Relaxed structures from a DFT study of NH3 adsorbed on graphite(0001)

They can include metastable forms and reference structures, such as a clean host or a free molecule. Learned potentials proposed many of the starting structures, and made any amorphous part.

A slab (C150H3N), relaxed in r2SCAN+rVV10 with the first 100 atoms held:
154
Lattice="12.2736 0 0 -6.1368 10.6293 0 0 0 24" pbc="T T F"
C 0 0 5
C 2.455 0 5
C 4.909 0 5
C 7.364 0 5
C 9.819 0 5
C 0 1.417 5
C 2.455 1.417 5
C 4.909 1.417 5
C 7.364 1.417 5
C 9.819 1.417 5
C -1.227 2.126 5
C 1.227 2.126 5
C 3.682 2.126 5
C 6.137 2.126 5
C 8.591 2.126 5
C -1.227 3.543 5
C 1.227 3.543 5
C 3.682 3.543 5
C 6.137 3.543 5
C 8.591 3.543 5
C -2.455 4.252 5
C 0 4.252 5
C 2.455 4.252 5
C 4.909 4.252 5
C 7.364 4.252 5
C -2.455 5.669 5
C 0 5.669 5
C 2.455 5.669 5
C 4.909 5.669 5
C 7.364 5.669 5
C -3.682 6.378 5
C -1.227 6.378 5
C 1.227 6.378 5
C 3.682 6.378 5
C 6.137 6.378 5
C -3.682 7.795 5
C -1.227 7.795 5
C 1.227 7.795 5
C 3.682 7.795 5
C 6.137 7.795 5
C -4.909 8.503 5
C -2.455 8.503 5
C 0 8.503 5
C 2.455 8.503 5
C 4.909 8.503 5
C -4.909 9.921 5
C -2.455 9.921 5
C 0 9.921 5
C 2.455 9.921 5
C 4.909 9.921 5
C 0 0 8.342
C 2.455 0 8.342
C 4.909 0 8.342
C 7.364 0 8.342
C 9.819 0 8.342
C 1.227 0.709 8.342
C 3.682 0.709 8.342
C 6.137 0.709 8.342
C 8.591 0.709 8.342
C 11.046 0.709 8.342
C -1.227 2.126 8.342
C 1.227 2.126 8.342
C 3.682 2.126 8.342
C 6.137 2.126 8.342
C 8.591 2.126 8.342
C 0 2.834 8.342
C 2.455 2.834 8.342
C 4.909 2.834 8.342
C 7.364 2.834 8.342
C 9.819 2.834 8.342
C -2.455 4.252 8.342
C 0 4.252 8.342
C 2.455 4.252 8.342
C 4.909 4.252 8.342
C 7.364 4.252 8.342
C -1.227 4.96 8.342
C 1.227 4.96 8.342
C 3.682 4.96 8.342
C 6.137 4.96 8.342
C 8.591 4.96 8.342
C -3.682 6.378 8.342
C -1.227 6.378 8.342
C 1.227 6.378 8.342
C 3.682 6.378 8.342
C 6.137 6.378 8.342
C -2.455 7.086 8.342
C 0 7.086 8.342
C 2.455 7.086 8.342
C 4.909 7.086 8.342
C 7.364 7.086 8.342
C -4.909 8.503 8.342
C -2.455 8.503 8.342
C 0 8.503 8.342
C 2.455 8.503 8.342
C 4.909 8.503 8.342
C -3.682 9.212 8.342
C -1.227 9.212 8.342
C 1.227 9.212 8.342
C 3.682 9.212 8.342
C 6.137 9.212 8.342
C 0.166 1.336 11.705
C 2.619 1.335 11.691
C 5.075 1.335 11.7
C 7.53 1.335 11.71
C 9.985 1.335 11.712
C -1.061 2.044 11.709
C 1.393 2.044 11.698
C 3.847 2.043 11.692
C 6.302 2.044 11.707
C 8.757 2.044 11.712
C -1.062 3.461 11.71
C 1.392 3.46 11.704
C 3.847 3.461 11.701
C 6.303 3.461 11.708
C 8.757 3.461 11.712
C -2.289 4.17 11.712
C 0.165 4.169 11.709
C 2.619 4.17 11.706
C 5.075 4.17 11.707
C 7.53 4.17 11.711
C -2.289 5.587 11.712
C 0.165 5.587 11.712
C 2.62 5.587 11.711
C 5.075 5.587 11.711
C 7.53 5.587 11.712
C -3.517 6.296 11.712
C -1.062 6.295 11.712
C 1.393 6.296 11.712
C 3.847 6.296 11.711
C 6.302 6.296 11.712
C -3.517 7.713 11.711
C -1.062 7.713 11.712
C 1.393 7.713 11.713
C 3.848 7.713 11.712
C 6.302 7.713 11.712
C -4.744 8.422 11.71
C -2.289 8.421 11.71
C 0.165 8.421 11.712
C 2.62 8.422 11.712
C 5.075 8.422 11.712
C -4.744 9.839 11.706
C -2.29 9.839 11.705
C 0.166 9.839 11.71
C 2.62 9.839 11.712
C 5.075 9.839 11.711
C -5.971 10.548 11.707
C -3.517 10.548 11.699
C -1.062 10.547 11.705
C 1.393 10.547 11.711
C 3.848 10.547 11.712
H 3.506 0.951 14.516
H 3.441 2.57 14.479
N 3.014 1.751 14.898
H 3.239 1.783 15.885

A slab (C150H3N), relaxed in r2SCAN+rVV10 with the first 100 atoms held:
154
Lattice="12.2736 0 0 -6.1368 10.6293 0 0 0 24" pbc="T T F"
C 0 0 5
C 2.455 0 5
C 4.909 0 5
C 7.364 0 5
C 9.819 0 5
C 0 1.417 5
C 2.455 1.417 5
C 4.909 1.417 5
C 7.364 1.417 5
C 9.819 1.417 5
C -1.227 2.126 5
C 1.227 2.126 5
C 3.682 2.126 5
C 6.137 2.126 5
C 8.591 2.126 5
C -1.227 3.543 5
C 1.227 3.543 5
C 3.682 3.543 5
C 6.137 3.543 5
C 8.591 3.543 5
C -2.455 4.252 5
C 0 4.252 5
C 2.455 4.252 5
C 4.909 4.252 5
C 7.364 4.252 5
C -2.455 5.669 5
C 0 5.669 5
C 2.455 5.669 5
C 4.909 5.669 5
C 7.364 5.669 5
C -3.682 6.378 5
C -1.227 6.378 5
C 1.227 6.378 5
C 3.682 6.378 5
C 6.137 6.378 5
C -3.682 7.795 5
C -1.227 7.795 5
C 1.227 7.795 5
C 3.682 7.795 5
C 6.137 7.795 5
C -4.909 8.503 5
C -2.455 8.503 5
C 0 8.503 5
C 2.455 8.503 5
C 4.909 8.503 5
C -4.909 9.921 5
C -2.455 9.921 5
C 0 9.921 5
C 2.455 9.921 5
C 4.909 9.921 5
C 0 0 8.342
C 2.455 0 8.342
C 4.909 0 8.342
C 7.364 0 8.342
C 9.819 0 8.342
C 1.227 0.709 8.342
C 3.682 0.709 8.342
C 6.137 0.709 8.342
C 8.591 0.709 8.342
C 11.046 0.709 8.342
C -1.227 2.126 8.342
C 1.227 2.126 8.342
C 3.682 2.126 8.342
C 6.137 2.126 8.342
C 8.591 2.126 8.342
C 0 2.834 8.342
C 2.455 2.834 8.342
C 4.909 2.834 8.342
C 7.364 2.834 8.342
C 9.819 2.834 8.342
C -2.455 4.252 8.342
C 0 4.252 8.342
C 2.455 4.252 8.342
C 4.909 4.252 8.342
C 7.364 4.252 8.342
C -1.227 4.96 8.342
C 1.227 4.96 8.342
C 3.682 4.96 8.342
C 6.137 4.96 8.342
C 8.591 4.96 8.342
C -3.682 6.378 8.342
C -1.227 6.378 8.342
C 1.227 6.378 8.342
C 3.682 6.378 8.342
C 6.137 6.378 8.342
C -2.455 7.086 8.342
C 0 7.086 8.342
C 2.455 7.086 8.342
C 4.909 7.086 8.342
C 7.364 7.086 8.342
C -4.909 8.503 8.342
C -2.455 8.503 8.342
C 0 8.503 8.342
C 2.455 8.503 8.342
C 4.909 8.503 8.342
C -3.682 9.212 8.342
C -1.227 9.212 8.342
C 1.227 9.212 8.342
C 3.682 9.212 8.342
C 6.137 9.212 8.342
C 2.371 0.012 11.711
C 4.826 0.012 11.713
C 7.281 0.012 11.714
C 9.735 0.012 11.711
C 12.19 0.013 11.707
C -0.083 1.43 11.7
C 2.371 1.43 11.708
C 4.826 1.43 11.713
C 7.281 1.43 11.714
C 9.736 1.43 11.709
C 1.144 2.139 11.7
C 3.599 2.139 11.711
C 6.053 2.138 11.714
C 8.508 2.138 11.712
C 10.963 2.139 11.701
C -1.31 3.556 11.704
C 1.143 3.556 11.703
C 3.598 3.556 11.711
C 6.053 3.555 11.714
C 8.508 3.556 11.712
C -0.083 4.264 11.704
C 2.37 4.264 11.709
C 4.826 4.264 11.713
C 7.281 4.264 11.713
C 9.736 4.264 11.709
C -2.538 5.681 11.712
C -0.083 5.68 11.71
C 2.371 5.681 11.712
C 4.826 5.681 11.713
C 7.281 5.681 11.714
C -1.31 6.389 11.712
C 1.144 6.389 11.712
C 3.598 6.389 11.713
C 6.053 6.39 11.714
C 8.508 6.39 11.713
C -3.765 7.807 11.714
C -1.311 7.807 11.714
C 1.144 7.807 11.714
C 3.599 7.807 11.714
C 6.053 7.807 11.714
C -2.538 8.515 11.714
C -0.083 8.515 11.714
C 2.371 8.515 11.714
C 4.826 8.515 11.713
C 7.281 8.515 11.713
C -4.993 9.933 11.711
C -2.538 9.933 11.713
C -0.083 9.933 11.714
C 2.371 9.933 11.713
C 4.826 9.933 11.711
H 0.73 1.801 14.606
H -0.884 1.941 14.593
N -0.032 2.417 14.868
H -0.037 2.454 15.88

A slab (C150H3N), relaxed in r2SCAN+rVV10 with the first 100 atoms held:
154
Lattice="12.2736 0 0 -6.1368 10.6293 0 0 0 24" pbc="T T F"
C 0 0 5
C 2.455 0 5
C 4.909 0 5
C 7.364 0 5
C 9.819 0 5
C 0 1.417 5
C 2.455 1.417 5
C 4.909 1.417 5
C 7.364 1.417 5
C 9.819 1.417 5
C -1.227 2.126 5
C 1.227 2.126 5
C 3.682 2.126 5
C 6.137 2.126 5
C 8.591 2.126 5
C -1.227 3.543 5
C 1.227 3.543 5
C 3.682 3.543 5
C 6.137 3.543 5
C 8.591 3.543 5
C -2.455 4.252 5
C 0 4.252 5
C 2.455 4.252 5
C 4.909 4.252 5
C 7.364 4.252 5
C -2.455 5.669 5
C 0 5.669 5
C 2.455 5.669 5
C 4.909 5.669 5
C 7.364 5.669 5
C -3.682 6.378 5
C -1.227 6.378 5
C 1.227 6.378 5
C 3.682 6.378 5
C 6.137 6.378 5
C -3.682 7.795 5
C -1.227 7.795 5
C 1.227 7.795 5
C 3.682 7.795 5
C 6.137 7.795 5
C -4.909 8.503 5
C -2.455 8.503 5
C 0 8.503 5
C 2.455 8.503 5
C 4.909 8.503 5
C -4.909 9.921 5
C -2.455 9.921 5
C 0 9.921 5
C 2.455 9.921 5
C 4.909 9.921 5
C 0 0 8.342
C 2.455 0 8.342
C 4.909 0 8.342
C 7.364 0 8.342
C 9.819 0 8.342
C 1.227 0.709 8.342
C 3.682 0.709 8.342
C 6.137 0.709 8.342
C 8.591 0.709 8.342
C 11.046 0.709 8.342
C -1.227 2.126 8.342
C 1.227 2.126 8.342
C 3.682 2.126 8.342
C 6.137 2.126 8.342
C 8.591 2.126 8.342
C 0 2.834 8.342
C 2.455 2.834 8.342
C 4.909 2.834 8.342
C 7.364 2.834 8.342
C 9.819 2.834 8.342
C -2.455 4.252 8.342
C 0 4.252 8.342
C 2.455 4.252 8.342
C 4.909 4.252 8.342
C 7.364 4.252 8.342
C -1.227 4.96 8.342
C 1.227 4.96 8.342
C 3.682 4.96 8.342
C 6.137 4.96 8.342
C 8.591 4.96 8.342
C -3.682 6.378 8.342
C -1.227 6.378 8.342
C 1.227 6.378 8.342
C 3.682 6.378 8.342
C 6.137 6.378 8.342
C -2.455 7.086 8.342
C 0 7.086 8.342
C 2.455 7.086 8.342
C 4.909 7.086 8.342
C 7.364 7.086 8.342
C -4.909 8.503 8.342
C -2.455 8.503 8.342
C 0 8.503 8.342
C 2.455 8.503 8.342
C 4.909 8.503 8.342
C -3.682 9.212 8.342
C -1.227 9.212 8.342
C 1.227 9.212 8.342
C 3.682 9.212 8.342
C 6.137 9.212 8.342
C 2.35 0.028 11.706
C 4.805 0.028 11.713
C 7.26 0.028 11.717
C 9.715 0.028 11.715
C 12.169 0.028 11.709
C -0.104 1.445 11.705
C 2.35 1.445 11.699
C 4.805 1.445 11.712
C 7.26 1.445 11.717
C 9.715 1.445 11.715
C 1.122 2.153 11.699
C 3.578 2.153 11.707
C 6.033 2.154 11.715
C 8.488 2.153 11.716
C 10.943 2.153 11.711
C -1.332 3.57 11.713
C 1.123 3.57 11.707
C 3.578 3.571 11.712
C 6.033 3.571 11.716
C 8.488 3.571 11.716
C -0.105 4.279 11.713
C 2.35 4.279 11.712
C 4.806 4.279 11.715
C 7.26 4.279 11.717
C 9.715 4.279 11.716
C -2.559 5.697 11.717
C -0.104 5.696 11.716
C 2.351 5.697 11.716
C 4.805 5.697 11.717
C 7.26 5.697 11.717
C -1.332 6.405 11.717
C 1.123 6.405 11.716
C 3.578 6.405 11.717
C 6.033 6.405 11.717
C 8.487 6.405 11.717
C -3.787 7.823 11.716
C -1.332 7.822 11.717
C 1.123 7.823 11.717
C 3.578 7.823 11.717
C 6.033 7.823 11.717
C -2.559 8.531 11.715
C -0.104 8.531 11.717
C 2.351 8.531 11.717
C 4.805 8.531 11.717
C 7.26 8.531 11.715
C -5.014 9.949 11.71
C -2.559 9.948 11.712
C -0.104 9.948 11.716
C 2.351 9.948 11.717
C 4.806 9.949 11.714
H 2.287 0.861 14.525
H 1.744 2.388 14.562
N 1.556 1.452 14.905
H 1.7 1.479 15.908

A slab (C150H3N), relaxed in r2SCAN+rVV10 with the first 100 atoms held:
154
Lattice="12.2736 0 0 -6.1368 10.6293 0 0 0 24" pbc="T T F"
C 0 0 5
C 2.455 0 5
C 4.909 0 5
C 7.364 0 5
C 9.819 0 5
C 0 1.417 5
C 2.455 1.417 5
C 4.909 1.417 5
C 7.364 1.417 5
C 9.819 1.417 5
C -1.227 2.126 5
C 1.227 2.126 5
C 3.682 2.126 5
C 6.137 2.126 5
C 8.591 2.126 5
C -1.227 3.543 5
C 1.227 3.543 5
C 3.682 3.543 5
C 6.137 3.543 5
C 8.591 3.543 5
C -2.455 4.252 5
C 0 4.252 5
C 2.455 4.252 5
C 4.909 4.252 5
C 7.364 4.252 5
C -2.455 5.669 5
C 0 5.669 5
C 2.455 5.669 5
C 4.909 5.669 5
C 7.364 5.669 5
C -3.682 6.378 5
C -1.227 6.378 5
C 1.227 6.378 5
C 3.682 6.378 5
C 6.137 6.378 5
C -3.682 7.795 5
C -1.227 7.795 5
C 1.227 7.795 5
C 3.682 7.795 5
C 6.137 7.795 5
C -4.909 8.503 5
C -2.455 8.503 5
C 0 8.503 5
C 2.455 8.503 5
C 4.909 8.503 5
C -4.909 9.921 5
C -2.455 9.921 5
C 0 9.921 5
C 2.455 9.921 5
C 4.909 9.921 5
C 0 0 8.342
C 2.455 0 8.342
C 4.909 0 8.342
C 7.364 0 8.342
C 9.819 0 8.342
C 1.227 0.709 8.342
C 3.682 0.709 8.342
C 6.137 0.709 8.342
C 8.591 0.709 8.342
C 11.046 0.709 8.342
C -1.227 2.126 8.342
C 1.227 2.126 8.342
C 3.682 2.126 8.342
C 6.137 2.126 8.342
C 8.591 2.126 8.342
C 0 2.834 8.342
C 2.455 2.834 8.342
C 4.909 2.834 8.342
C 7.364 2.834 8.342
C 9.819 2.834 8.342
C -2.455 4.252 8.342
C 0 4.252 8.342
C 2.455 4.252 8.342
C 4.909 4.252 8.342
C 7.364 4.252 8.342
C -1.227 4.96 8.342
C 1.227 4.96 8.342
C 3.682 4.96 8.342
C 6.137 4.96 8.342
C 8.591 4.96 8.342
C -3.682 6.378 8.342
C -1.227 6.378 8.342
C 1.227 6.378 8.342
C 3.682 6.378 8.342
C 6.137 6.378 8.342
C -2.455 7.086 8.342
C 0 7.086 8.342
C 2.455 7.086 8.342
C 4.909 7.086 8.342
C 7.364 7.086 8.342
C -4.909 8.503 8.342
C -2.455 8.503 8.342
C 0 8.503 8.342
C 2.455 8.503 8.342
C 4.909 8.503 8.342
C -3.682 9.212 8.342
C -1.227 9.212 8.342
C 1.227 9.212 8.342
C 3.682 9.212 8.342
C 6.137 9.212 8.342
C 0.146 1.351 11.716
C 2.601 1.351 11.714
C 5.056 1.351 11.715
C 7.511 1.351 11.716
C 9.965 1.351 11.717
C -1.081 2.06 11.717
C 1.374 2.059 11.716
C 3.829 2.059 11.715
C 6.284 2.059 11.716
C 8.738 2.06 11.717
C -1.081 3.477 11.717
C 1.374 3.477 11.717
C 3.829 3.477 11.716
C 6.284 3.477 11.716
C 8.738 3.477 11.716
C -2.308 4.186 11.715
C 0.146 4.185 11.716
C 2.601 4.185 11.717
C 5.056 4.185 11.716
C 7.511 4.185 11.715
C -2.308 5.603 11.71
C 0.146 5.603 11.714
C 2.601 5.602 11.716
C 5.056 5.602 11.716
C 7.511 5.603 11.712
C -3.535 6.311 11.706
C -1.081 6.311 11.709
C 1.374 6.311 11.715
C 3.829 6.311 11.716
C 6.284 6.311 11.713
C -3.535 7.727 11.698
C -1.081 7.728 11.703
C 1.374 7.728 11.714
C 3.829 7.728 11.716
C 6.283 7.728 11.712
C -4.762 8.436 11.706
C -2.308 8.436 11.696
C 0.146 8.436 11.71
C 2.601 8.437 11.716
C 5.056 8.437 11.715
C -4.763 9.854 11.71
C -2.308 9.854 11.704
C 0.147 9.854 11.712
C 2.601 9.854 11.716
C 5.056 9.854 11.716
C -5.99 10.563 11.715
C -3.536 10.563 11.709
C -1.081 10.563 11.71
C 1.374 10.563 11.715
C 3.829 10.563 11.717
H -3.482 8.25 14.507
H -1.91 8.645 14.529
N -2.587 7.994 14.911
H -2.652 8.195 15.902

A slab (C150), relaxed in r2SCAN+rVV10 with the first 100 atoms held:
150
Lattice="12.2736 0 0 -6.1368 10.6293 0 0 0 24" pbc="T T F"
C 0 0 5
C 2.455 0 5
C 4.909 0 5
C 7.364 0 5
C 9.819 0 5
C 0 1.417 5
C 2.455 1.417 5
C 4.909 1.417 5
C 7.364 1.417 5
C 9.819 1.417 5
C -1.227 2.126 5
C 1.227 2.126 5
C 3.682 2.126 5
C 6.137 2.126 5
C 8.591 2.126 5
C -1.227 3.543 5
C 1.227 3.543 5
C 3.682 3.543 5
C 6.137 3.543 5
C 8.591 3.543 5
C -2.455 4.252 5
C 0 4.252 5
C 2.455 4.252 5
C 4.909 4.252 5
C 7.364 4.252 5
C -2.455 5.669 5
C 0 5.669 5
C 2.455 5.669 5
C 4.909 5.669 5
C 7.364 5.669 5
C -3.682 6.378 5
C -1.227 6.378 5
C 1.227 6.378 5
C 3.682 6.378 5
C 6.137 6.378 5
C -3.682 7.795 5
C -1.227 7.795 5
C 1.227 7.795 5
C 3.682 7.795 5
C 6.137 7.795 5
C -4.909 8.503 5
C -2.455 8.503 5
C 0 8.503 5
C 2.455 8.503 5
C 4.909 8.503 5
C -4.909 9.921 5
C -2.455 9.921 5
C 0 9.921 5
C 2.455 9.921 5
C 4.909 9.921 5
C 0 0 8.342
C 2.455 0 8.342
C 4.909 0 8.342
C 7.364 0 8.342
C 9.819 0 8.342
C 1.227 0.709 8.342
C 3.682 0.709 8.342
C 6.137 0.709 8.342
C 8.591 0.709 8.342
C 11.046 0.709 8.342
C -1.227 2.126 8.342
C 1.227 2.126 8.342
C 3.682 2.126 8.342
C 6.137 2.126 8.342
C 8.591 2.126 8.342
C 0 2.834 8.342
C 2.455 2.834 8.342
C 4.909 2.834 8.342
C 7.364 2.834 8.342
C 9.819 2.834 8.342
C -2.455 4.252 8.342
C 0 4.252 8.342
C 2.455 4.252 8.342
C 4.909 4.252 8.342
C 7.364 4.252 8.342
C -1.227 4.96 8.342
C 1.227 4.96 8.342
C 3.682 4.96 8.342
C 6.137 4.96 8.342
C 8.591 4.96 8.342
C -3.682 6.378 8.342
C -1.227 6.378 8.342
C 1.227 6.378 8.342
C 3.682 6.378 8.342
C 6.137 6.378 8.342
C -2.455 7.086 8.342
C 0 7.086 8.342
C 2.455 7.086 8.342
C 4.909 7.086 8.342
C 7.364 7.086 8.342
C -4.909 8.503 8.342
C -2.455 8.503 8.342
C 0 8.503 8.342
C 2.455 8.503 8.342
C 4.909 8.503 8.342
C -3.682 9.212 8.342
C -1.227 9.212 8.342
C 1.227 9.212 8.342
C 3.682 9.212 8.342
C 6.137 9.212 8.342
C 2.397 0 11.709
C 4.852 0 11.709
C 7.307 0 11.711
C 9.761 0 11.712
C 12.216 0 11.71
C -0.057 1.417 11.712
C 2.397 1.417 11.71
C 4.852 1.417 11.71
C 7.307 1.417 11.711
C 9.762 1.417 11.712
C 1.17 2.126 11.711
C 3.625 2.126 11.711
C 6.079 2.126 11.711
C 8.534 2.126 11.712
C 10.989 2.126 11.712
C -1.285 3.543 11.712
C 1.17 3.543 11.712
C 3.625 3.543 11.713
C 6.079 3.543 11.711
C 8.534 3.543 11.711
C -0.057 4.252 11.711
C 2.397 4.252 11.712
C 4.852 4.252 11.712
C 7.307 4.252 11.71
C 9.761 4.252 11.71
C -2.512 5.669 11.709
C -0.057 5.669 11.71
C 2.397 5.669 11.713
C 4.852 5.669 11.712
C 7.307 5.669 11.709
C -1.285 6.378 11.709
C 1.17 6.378 11.711
C 3.625 6.378 11.712
C 6.079 6.378 11.71
C 8.534 6.378 11.708
C -3.739 7.795 11.708
C -1.285 7.795 11.709
C 1.17 7.795 11.71
C 3.625 7.795 11.711
C 6.079 7.795 11.71
C -2.512 8.504 11.708
C -0.057 8.504 11.709
C 2.397 8.504 11.711
C 4.852 8.504 11.71
C 7.307 8.504 11.709
C -4.967 9.921 11.709
C -2.512 9.921 11.709
C -0.057 9.921 11.71
C 2.397 9.921 11.711
C 4.852 9.921 11.711
